Relaxed surfaces of W2SSe3 (R3m)

Miller indices refer to the conventional cell with roughly a = 3.3 Å, c = 77.8 Å. A slab's termination, or an adsorbate's site, needn't be the most stable one. Unless it was free, the lattice is the bulk crystal's, which may come from another functional.

A (0001) slab (2 S, 6 Se and 4 W atoms), relaxed in r2SCAN+rVV10 with the first 6 atoms held:
12
Lattice="3.2673 0 0 -1.6336 2.8296 0 0 0 37.4667" pbc="T T F"
Se 0 1.886 13.992
W 0 0 15.67
Se 0 1.886 17.346
S 1.634 0.943 20.535
W 0 1.886 22.066
S 1.634 0.943 23.597
Se 0 0 7.37
W 1.634 0.943 9.047
Se 0 0 10.724
Se 0 0 26.743
W 1.634 0.943 28.42
Se 0 0 30.097

A (11-20) slab (16 S, 48 Se and 32 W atoms), relaxed in r2SCAN+rVV10:
96
Lattice="5.6591 0 0 1.8864 25.9955 0 0 0 26.1755" pbc="T T F"
Se 3.698 4.577 7.092
Se 3.67 8.149 7.056
Se 5.64 11.209 7.064
Se 5.605 14.778 7.067
Se 1.914 17.829 7.056
Se 1.866 21.406 7.083
S 1.819 1.583 7.482
S 3.726 24.437 7.479
W 2.267 6.358 7.723
W 4.207 12.979 7.718
W 6.139 19.594 7.72
W 0.228 0.003 7.853
W 4.719 6.386 8.812
W 0.995 12.995 8.807
W 2.924 19.603 8.812
Se 0.822 8.115 8.917
Se 2.754 11.256 8.935
Se 2.757 14.723 8.925
Se 4.686 17.865 8.93
Se 4.687 21.328 8.94
W 2.897 0.013 9.04
Se 0.818 4.649 8.957
S 4.657 1.612 9.151
S 6.542 24.4 9.161
Se 3.705 4.819 10.577
W 1.702 6.401 10.595
Se 3.708 7.982 10.555
Se 5.64 11.414 10.565
W 3.635 12.996 10.592
Se 5.641 14.577 10.561
Se 1.915 18.013 10.562
W 5.569 19.595 10.595
Se 1.913 21.179 10.57
W 5.603 0.013 10.715
S 1.88 1.516 10.681
S 3.767 24.505 10.682
W 2.84 0.014 12.306
S 4.702 1.569 12.312
Se 0.865 4.712 12.271
W 4.665 6.41 12.312
Se 0.866 8.106 12.26
Se 2.8 11.301 12.265
W 6.598 12.998 12.312
Se 2.798 14.694 12.262
Se 4.735 17.896 12.264
W 2.874 19.593 12.312
Se 4.732 21.289 12.267
S 6.591 24.454 12.313
W 0.01 0.014 13.87
S 1.872 1.569 13.864
Se 3.694 4.712 13.905
W 1.836 6.41 13.863
Se 3.695 8.106 13.915
Se 5.63 11.301 13.911
W 3.769 12.998 13.864
Se 5.628 14.694 13.913
Se 1.905 17.896 13.912
W 5.703 19.593 13.864
Se 1.902 21.289 13.908
S 3.762 24.454 13.862
W 2.774 0.013 15.46
S 4.71 1.516 15.495
S 6.596 24.505 15.493
Se 0.875 4.819 15.598
W 4.531 6.401 15.58
Se 0.879 7.982 15.621
Se 2.811 11.414 15.611
W 6.465 12.996 15.584
Se 2.812 14.577 15.614
Se 4.744 18.013 15.614
W 2.739 19.595 15.58
Se 4.743 21.179 15.605
S 1.827 1.612 17.024
S 3.712 24.4 17.015
W 0.067 0.013 17.136
Se 3.647 4.649 17.218
Se 5.584 11.256 17.24
Se 1.856 17.865 17.245
Se 1.857 21.328 17.235
Se 3.652 8.115 17.258
Se 5.586 14.723 17.25
W 1.889 6.386 17.364
W 3.824 12.995 17.368
W 5.753 19.603 17.364
W 3.058 0.003 18.323
W 5.096 6.358 18.453
W 1.377 12.979 18.458
W 3.309 19.594 18.456
S 4.648 1.583 18.694
S 6.555 24.437 18.696
Se 0.868 4.577 19.084
Se 0.84 8.149 19.12
Se 2.81 11.209 19.111
Se 2.775 14.778 19.109
Se 4.744 17.829 19.12
Se 4.695 21.406 19.092

A (1 0 -1 28) slab (12 S, 36 Se and 24 W atoms), relaxed in r2SCAN+rVV10 with the first 24 atoms held:
72
Lattice="3.2673 0 0 0 37.0569 0 0 0 25.3737" pbc="T T F"
Se 0 18.384 11.34
Se 1.634 9.033 11.428
S 1.634 27.474 11.517
Se 0 36.739 11.516
Se 1.634 14.015 11.745
S 0 23.31 11.714
Se 0 4.664 11.833
W 1.634 16.536 11.873
W 0 25.728 11.946
Se 1.634 32.37 11.921
W 0 7.185 11.961
W 1.634 34.891 12.049
Se 1.634 20.4 13.325
Se 0 11.05 13.413
Se 1.634 1.699 13.501
S 0 29.49 13.502
Se 0 16.031 13.73
S 1.634 25.326 13.699
Se 1.634 6.68 13.818
W 1.634 9.201 13.946
W 0 18.552 13.858
W 1.634 27.745 13.931
Se 0 34.387 13.906
W 0 36.907 14.034
Se 1.634 10.79 6.486
Se 0 1.441 6.574
S 0 20.415 6.631
Se 1.634 29.145 6.666
Se 0 14.246 7.283
Se 1.634 4.898 7.372
S 1.634 23.614 7.545
Se 0 32.604 7.458
W 1.634 12.485 7.996
W 0 3.136 8.083
W 0 21.934 8.105
W 1.634 30.844 8.174
Se 1.634 16.33 9.344
Se 0 6.981 9.432
Se 1.634 34.688 9.519
S 0 25.555 9.554
Se 0 11.881 9.786
S 1.634 21.361 9.771
Se 1.634 2.533 9.874
W 0 14.478 9.877
W 1.634 5.13 9.965
W 1.634 23.822 10.006
Se 0 30.238 9.963
W 0 32.837 10.052
Se 0 22.532 15.214
Se 1.634 13.179 15.308
Se 0 3.828 15.397
S 1.634 31.447 15.402
Se 1.634 18.091 15.738
S 0 27.261 15.66
Se 0 8.74 15.826
W 0 11.271 15.939
W 1.634 20.623 15.852
W 0 29.647 15.891
Se 1.634 36.444 15.913
W 1.634 1.92 16.028
W 0 22.612 17.582
W 1.634 13.265 17.676
S 1.634 29.206 17.665
W 1.634 31.528 17.657
W 0 3.91 17.766
Se 0 20.178 17.773
Se 0 1.474 17.948
Se 1.634 10.828 17.861
Se 1.634 24.297 18.246
Se 0 14.961 18.313
S 0 33.061 18.292
Se 1.634 5.6 18.416

A (01-12) slab (20 S, 60 Se and 40 W atoms), relaxed in r2SCAN+rVV10 with the first 40 atoms held:
120
Lattice="6.5346 0 0 0 26.0638 0 0 0 28.8597" pbc="T T F"
W 0 12.412 11.961
W 3.267 12.412 11.961
W 1.634 25.465 11.963
W 4.901 25.465 11.963
Se 1.634 10.671 12.781
Se 4.901 10.671 12.781
S 0 23.87 12.793
S 3.267 23.87 12.793
S 0 0.86 13.014
S 3.267 0.86 13.014
Se 1.634 14.016 13.023
Se 4.901 14.016 13.023
W 0 5.671 13.363
W 3.267 5.671 13.363
W 1.634 18.949 13.381
W 4.901 18.949 13.381
Se 1.634 3.93 14.183
Se 4.901 3.93 14.183
Se 0 17.208 14.201
Se 3.267 17.208 14.201
Se 1.634 7.274 14.425
Se 4.901 7.274 14.425
Se 0 20.553 14.443
Se 3.267 20.553 14.443
W 1.634 12.208 14.783
W 4.901 12.208 14.783
W 0 25.261 14.785
W 3.267 25.261 14.785
Se 0 10.466 15.603
Se 3.267 10.466 15.603
S 1.634 23.665 15.615
S 4.901 23.665 15.615
S 1.634 0.655 15.836
S 4.901 0.655 15.836
Se 0 13.811 15.845
Se 3.267 13.811 15.845
W 1.634 5.466 16.186
W 4.901 5.466 16.186
W 0 18.744 16.203
W 3.267 18.744 16.203
Se 4.903 4.422 6.598
Se 6.533 17.718 6.612
Se 3.27 12.781 7.24
S 1.631 25.805 7.475
W 3.548 5.722 8.171
W 6.258 5.724 8.17
W 1.353 19.015 8.19
W 5.179 19.017 8.188
Se 1.637 7.388 8.315
Se 3.265 20.679 8.341
Se 1.634 4.074 8.473
Se 3.268 17.364 8.487
Se 4.902 7.738 8.64
Se 0 21.029 8.668
W 1.864 12.616 9.266
W 4.67 12.613 9.268
W 0.222 25.656 9.355
W 3.045 25.658 9.353
Se 0.002 10.958 9.787
S 4.899 24.127 9.898
Se 3.262 10.736 10.049
Se 0 14.179 10.014
S 4.901 1.028 10.108
S 1.637 23.932 10.126
Se 3.267 14.348 10.325
S 1.634 1.179 10.376
W 1.634 5.866 10.477
W 4.903 5.9 10.462
W 3.267 19.147 10.496
W 6.533 19.179 10.481
Se 3.284 4.152 11.318
Se 6.519 4.152 11.319
Se 1.617 17.431 11.335
Se 4.917 17.431 11.336
Se 0.021 7.487 11.569
Se 3.248 7.48 11.573
Se 1.653 20.76 11.595
Se 4.88 20.767 11.59
Se 3.269 3.725 17.025
Se 6.534 3.731 17.043
Se 1.632 16.997 17.036
Se 4.902 17.003 17.054
Se 0 7.069 17.27
Se 3.268 7.062 17.276
Se 1.634 20.331 17.303
Se 4.9 20.338 17.298
W 4.901 25.061 17.535
W 3.266 12.002 17.645
W 6.534 12.004 17.606
W 1.634 25.058 17.57
S 0.008 23.433 18.34
S 3.26 23.432 18.337
Se 1.638 10.238 18.461
Se 4.895 10.239 18.465
S 0.006 0.483 18.581
S 3.262 0.481 18.582
Se 1.637 13.63 18.708
Se 4.895 13.632 18.704
W 0.01 5.277 19.041
W 3.261 5.251 19.032
W 1.638 18.507 19.052
W 4.893 18.534 19.061
Se 1.639 3.593 19.981
Se 4.9 3.639 20.027
Se 3.264 16.842 19.99
Se 0 16.881 20.039
Se 1.639 6.771 20.218
Se 4.9 6.75 20.232
Se 3.259 20.013 20.246
W 3.369 24.846 20.231
W 6.437 24.852 20.232
Se 0.004 20.001 20.255
W 1.587 11.801 20.39
W 4.94 11.808 20.39
S 4.904 23.218 20.966
S 4.901 0.246 21.247
Se 6.531 10.086 21.272
Se 6.53 13.346 21.536
S 1.635 24.699 21.748
Se 3.264 11.644 22.135
